Relaxed structures from a DFT study of one Cu atom on free-standing pristine monolayer 1H-WSe2, at 6% biaxial tension

They can include metastable forms and reference structures, such as a clean host or a free molecule. Learned potentials proposed many of the starting structures, and made any amorphous part.

A slab (CuSe54W27, net moment 1 μB), relaxed in r2SCAN+rVV10:
82
Lattice="15.7371 9.0858 0 -15.7371 9.0858 0 0 0 17" pbc="T T F"
Se -1.749 1.012 6.424
Se 1.76 1.017 6.39
Se -3.506 4.036 6.384
Se 0.007 4.035 6.385
Se 3.506 4.04 6.38
Se 7.001 4.043 6.377
Se -12.239 7.076 6.385
Se -8.743 7.069 6.372
Se -5.248 7.065 6.372
Se -1.749 7.057 6.377
Se 1.749 7.064 6.374
Se 5.245 7.07 6.373
Se 8.739 7.074 6.384
Se 12.237 7.064 6.424
Se -10.486 10.103 6.378
Se -6.993 10.095 6.373
Se -3.495 10.086 6.378
Se -0.005 10.087 6.378
Se 3.492 10.094 6.373
Se 6.987 10.104 6.377
Se 10.478 10.103 6.388
Se -5.241 13.118 6.385
Se -1.75 13.109 6.391
Se 1.741 13.119 6.385
Se 5.236 13.129 6.376
Se 8.733 13.125 6.378
Se 0.001 16.152 6.424
W 0.03 2.032 7.997
W 3.512 2.027 7.987
W -1.749 5.045 7.98
W 8.744 5.049 7.98
W -8.751 5.051 7.973
W -5.257 5.052 7.976
W 1.757 5.052 7.977
W 5.252 5.053 7.976
W -13.963 8.097 7.997
W -10.482 8.083 7.976
W -6.994 8.076 7.971
W -3.498 8.068 7.974
W 0 8.07 7.975
W 3.495 8.075 7.972
W 6.983 8.084 7.976
W 10.463 8.097 7.995
W 13.987 8.075 8
W -8.737 11.108 7.974
W -5.245 11.094 7.976
W -1.749 11.087 7.986
W 1.745 11.094 7.977
W 5.237 11.109 7.974
W 8.728 11.114 7.985
W 12.208 11.118 7.996
W -3.495 14.099 7.997
W -0.005 14.101 7.997
W 3.495 14.134 7.98
Se 1.774 1.025 9.594
Se -1.749 1.108 9.614
Se -7.008 4.049 9.577
Se 3.508 4.048 9.578
Se 6.997 4.04 9.575
Se -3.514 4.059 9.58
Se 0.014 4.06 9.581
Se 12.151 7.018 9.613
Se -12.213 7.069 9.58
Se -8.738 7.069 9.572
Se -5.251 7.069 9.573
Se -1.749 7.063 9.575
Se 1.752 7.069 9.573
Se 5.24 7.071 9.574
Se 8.714 7.07 9.579
Se -10.476 10.1 9.578
Se -6.995 10.09 9.572
Se -3.501 10.079 9.578
Se 0.002 10.08 9.579
Se 3.495 10.09 9.573
Se 6.977 10.103 9.577
Se 10.464 10.11 9.593
Se -5.259 13.099 9.581
Se -1.749 13.093 9.594
Se 1.759 13.1 9.58
Se 5.241 13.126 9.574
Se 0.085 16.103 9.616
Cu 13.985 8.076 10.628

A slab (CuSe54W27, net moment 1 μB), relaxed in r2SCAN+rVV10:
82
Lattice="15.7371 9.0858 0 -15.7371 9.0858 0 0 0 17" pbc="T T F"
Se -6.989 4.034 6.806
Se -3.494 4.038 6.832
Se 6.986 4.035 6.809
Se 0.003 4.097 6.825
Se 3.491 4.053 6.835
Se -12.198 7.042 6.821
Se -8.736 7.062 6.813
Se -5.245 7.067 6.799
Se -1.751 7.075 6.817
Se 1.75 7.087 6.811
Se 5.242 7.071 6.801
Se 8.734 7.064 6.817
Se -10.493 10.094 6.836
Se -6.998 10.09 6.799
Se -3.503 10.095 6.801
Se -0.002 10.103 6.809
Se 3.499 10.1 6.799
Se 6.994 10.093 6.799
Se 10.492 10.092 6.831
Se -5.263 13.111 6.811
Se -1.765 13.12 6.835
Se 1.749 13.125 6.836
Se 5.253 13.119 6.813
Se -3.547 16.119 6.825
Se -1.727 0.996 7.001
Se -13.988 10.091 6.979
Se 0.003 16.153 6.979
W -8.729 5.039 8.409
W -5.251 5.061 8.411
W -1.744 5.073 8.437
W 1.741 5.097 8.437
W 5.249 5.065 8.413
W -10.473 8.052 8.434
W -6.986 8.076 8.403
W -3.507 8.085 8.404
W 0.002 8.094 8.411
W 3.502 8.091 8.404
W 6.981 8.08 8.404
W 10.471 8.059 8.437
W -8.729 11.101 8.412
W -5.257 11.092 8.404
W -1.762 11.092 8.413
W 1.758 11.094 8.412
W 5.25 11.097 8.403
W 8.728 11.102 8.411
W -7.009 14.122 8.411
W -3.544 14.115 8.437
W 3.527 14.129 8.434
W -3.555 2.052 8.458
W 3.551 2.061 8.457
W 0.029 2.227 8.54
W -13.816 7.976 8.543
W -0.01 14.065 8.457
W -1.915 17.032 8.54
Cu -0.001 0 9.619
Se -6.993 4.037 10.011
Se 6.99 4.037 10.011
Se -3.525 4.085 10.033
Se 3.52 4.098 10.031
Se -8.707 7.054 10.013
Se -5.247 7.076 10.008
Se -1.759 7.104 10.013
Se 1.758 7.116 10.019
Se 5.244 7.082 10.009
Se 8.704 7.056 10.013
Se -10.439 10.094 10.028
Se -6.989 10.086 10.009
Se -3.511 10.088 10.009
Se -0.002 10.098 10.011
Se 3.508 10.095 10.009
Se 6.985 10.091 10.008
Se 10.436 10.095 10.033
Se -5.284 13.09 10.019
Se -1.789 13.074 10.031
Se 1.775 13.078 10.028
Se 5.274 13.099 10.013
Se 0.004 4.195 10.103
Se -12.111 6.992 10.104
Se -3.632 16.07 10.103
Se -1.937 1.117 10.2
Se -13.791 10.201 10.201
Se 0.007 15.928 10.201

A slab (CuSe54W27, net moment 1 μB), relaxed in r2SCAN+rVV10:
82
Lattice="15.7371 9.0858 0 -15.7371 9.0858 0 0 0 17" pbc="T T F"
Se -3.498 4.01 6.832
Se -8.735 7.037 6.814
Se -5.24 7.038 6.807
Se -1.746 7.043 6.832
Se 8.735 7.039 6.81
Se 1.752 7.102 6.825
Se 5.24 7.057 6.836
Se -10.447 10.045 6.822
Se 13.937 10.036 6.825
Se -6.986 10.065 6.814
Se -3.496 10.071 6.801
Se -0.002 10.08 6.818
Se 3.499 10.092 6.812
Se 6.991 10.075 6.802
Se 10.481 10.067 6.818
Se -8.744 13.097 6.837
Se -5.249 13.094 6.8
Se -1.755 13.099 6.802
Se 1.747 13.107 6.81
Se 5.248 13.104 6.8
Se 8.742 13.097 6.801
Se -3.515 16.115 6.812
Se -0.016 16.124 6.836
Se 3.498 16.129 6.836
Se 0.019 4.002 7
Se 3.498 4.011 6.98
Se -13.986 10.072 6.981
W -5.261 5.02 8.413
W -10.461 8.046 8.435
W -6.98 8.043 8.41
W 10.476 8.039 8.412
W -3.503 8.065 8.412
W 0.005 8.078 8.437
W 3.49 8.101 8.437
W 6.998 8.069 8.414
W -8.722 11.055 8.435
W -5.237 11.079 8.404
W -1.759 11.089 8.405
W 1.751 11.099 8.412
W 5.25 11.095 8.405
W 8.729 11.083 8.405
W 12.218 11.062 8.437
W -6.98 14.105 8.413
W -3.508 14.096 8.405
W -0.014 14.096 8.414
W 3.507 14.098 8.413
W 6.999 14.1 8.404
W -1.795 17.118 8.437
W -0.169 1.867 8.54
W -1.808 5.056 8.458
W 5.3 5.065 8.458
W 1.776 5.231 8.54
W -12.066 10.981 8.543
W 1.738 17.069 8.458
Cu 1.747 3.004 9.617
Se -3.553 4.012 10.034
Se -8.714 7.017 10.014
Se -5.245 7.041 10.012
Se 8.739 7.041 10.013
Se -1.776 7.089 10.034
Se 5.268 7.102 10.032
Se -6.958 10.057 10.015
Se -3.498 10.08 10.01
Se -0.01 10.109 10.014
Se 3.507 10.12 10.02
Se 6.992 10.085 10.01
Se 10.452 10.059 10.014
Se -8.69 13.097 10.028
Se -5.24 13.09 10.01
Se -1.763 13.092 10.01
Se 1.747 13.103 10.013
Se 5.256 13.099 10.01
Se 8.733 13.095 10.01
Se -3.536 16.093 10.02
Se -0.041 16.078 10.032
Se 3.524 16.082 10.029
Se 1.752 7.199 10.103
Se -10.361 9.995 10.104
Se 13.853 9.988 10.103
Se -0.189 4.122 10.199
Se 3.693 4.12 10.2
Se -13.983 9.847 10.2

A slab (CuSe54W27, net moment 1 μB), relaxed in r2SCAN+rVV10:
82
Lattice="15.7371 9.0858 0 -15.7371 9.0858 0 0 0 17" pbc="T T F"
Se 1.746 1.011 6.836
Se -1.75 1.061 6.821
Se -6.989 4.038 6.8
Se -3.498 4.048 6.813
Se -0.001 4.049 6.813
Se 3.49 4.039 6.8
Se 6.973 4.03 6.812
Se -8.741 7.062 6.801
Se -5.249 7.068 6.8
Se -1.75 7.074 6.807
Se 1.749 7.068 6.8
Se 5.242 7.062 6.802
Se 8.731 7.055 6.836
Se -10.499 10.091 6.809
Se -7.003 10.089 6.818
Se -3.501 10.098 6.832
Se 0.001 10.098 6.832
Se 3.503 10.09 6.818
Se 6.999 10.091 6.809
Se 10.492 10.096 6.836
Se -5.301 13.097 6.826
Se 1.802 13.098 6.825
Se 5.264 13.116 6.812
Se 3.507 16.141 6.836
Se 12.241 7.07 6.98
Se -1.75 13.149 7.001
Se -0.003 16.156 6.98
W -3.487 2.049 8.435
W -0.012 2.05 8.435
W 3.5 2.034 8.413
W -8.728 5.045 8.404
W 5.229 5.045 8.405
W -5.251 5.057 8.403
W -1.75 5.066 8.409
W 1.752 5.057 8.404
W -10.475 8.071 8.414
W -6.999 8.064 8.404
W -3.508 8.066 8.412
W 0.008 8.066 8.412
W 3.499 8.064 8.404
W 6.976 8.072 8.414
W -8.762 11.098 8.411
W -5.273 11.096 8.437
W 1.773 11.096 8.437
W 5.262 11.099 8.411
W 8.738 11.12 8.412
W -7.035 14.103 8.437
W 3.536 14.103 8.437
W -13.926 8.103 8.457
W 10.427 8.103 8.457
W 13.988 8.278 8.543
W -1.75 11.038 8.458
W -3.694 14.054 8.54
W 0.195 14.055 8.54
Cu -1.75 15.143 9.62
Se 1.773 1.057 10.028
Se -6.99 4.048 10.01
Se 3.491 4.048 10.01
Se 6.944 4.022 10.019
Se -3.505 4.077 10.014
Se 0.006 4.077 10.014
Se -12.178 7.057 10.031
Se -8.731 7.059 10.009
Se -5.255 7.061 10.009
Se -1.75 7.069 10.011
Se 1.756 7.062 10.009
Se 5.232 7.059 10.009
Se 8.678 7.057 10.032
Se -3.526 10.049 10.034
Se 0.027 10.049 10.033
Se -10.495 10.093 10.012
Se -7.024 10.068 10.014
Se 3.524 10.068 10.014
Se 6.996 10.093 10.012
Se 10.465 10.143 10.028
Se 5.293 13.108 10.019
Se -1.75 1.161 10.104
Se -5.386 13.049 10.103
Se 1.887 13.049 10.103
Se 12.049 7.186 10.2
Se -1.749 12.908 10.2
Se 0.189 16.271 10.2

A slab (CuSe54W27, net moment 1 μB), relaxed in r2SCAN+rVV10:
82
Lattice="15.7371 9.0858 0 -15.7371 9.0858 0 0 0 17" pbc="T T F"
Se -3.496 4.039 6.836
Se 3.494 4.039 6.836
Se 6.987 4.033 6.809
Se -0.001 4.09 6.821
Se -12.187 7.04 6.826
Se 12.185 7.04 6.826
Se -8.724 7.059 6.812
Se -5.241 7.067 6.8
Se -1.749 7.077 6.813
Se 1.748 7.077 6.814
Se 5.238 7.067 6.8
Se 8.722 7.059 6.812
Se -10.482 10.084 6.836
Se -6.992 10.091 6.802
Se -3.5 10.097 6.8
Se -0.001 10.103 6.807
Se 3.498 10.097 6.8
Se 6.99 10.091 6.802
Se 10.479 10.084 6.836
Se -5.254 13.118 6.818
Se -1.752 13.127 6.832
Se 1.75 13.127 6.832
Se 5.252 13.118 6.818
Se 8.748 13.119 6.809
Se -1.748 1.013 6.98
Se 1.746 1.013 6.98
Se -0.001 16.178 7.001
W -8.726 5.041 8.411
W 8.724 5.041 8.411
W -5.251 5.063 8.412
W -1.739 5.078 8.435
W 1.736 5.078 8.435
W 5.249 5.063 8.412
W -10.453 8.046 8.437
W 10.451 8.046 8.437
W -6.979 8.074 8.405
W -3.503 8.085 8.403
W -0.001 8.095 8.409
W 3.501 8.085 8.404
W 6.977 8.074 8.405
W -8.727 11.1 8.414
W -5.25 11.093 8.404
W -1.759 11.095 8.412
W 1.757 11.095 8.412
W 5.248 11.093 8.405
W 8.724 11.1 8.414
W -3.524 14.125 8.437
W 3.522 14.125 8.438
W -0.001 2.221 8.543
W -13.794 7.997 8.54
W 13.792 7.997 8.54
W -12.177 11.132 8.458
W 12.175 11.132 8.457
W -0.001 14.067 8.458
Cu -0.001 0 9.618
Se -6.992 4.036 10.012
Se 6.99 4.036 10.012
Se -3.524 4.086 10.028
Se 3.521 4.086 10.028
Se -8.695 7.051 10.019
Se -5.241 7.077 10.01
Se -1.757 7.106 10.014
Se 1.754 7.106 10.014
Se 5.239 7.077 10.01
Se 8.693 7.051 10.019
Se -10.429 10.086 10.032
Se -6.983 10.087 10.009
Se -3.506 10.09 10.009
Se -0.001 10.098 10.012
Se 3.504 10.09 10.009
Se 6.981 10.087 10.009
Se 10.427 10.086 10.032
Se -5.275 13.097 10.014
Se -1.778 13.077 10.034
Se 1.775 13.077 10.034
Se 5.273 13.097 10.014
Se -0.001 4.189 10.104
Se -12.102 6.992 10.104
Se 12.1 6.992 10.103
Se -1.94 1.129 10.2
Se 1.938 1.129 10.2
Se -0.001 15.937 10.199
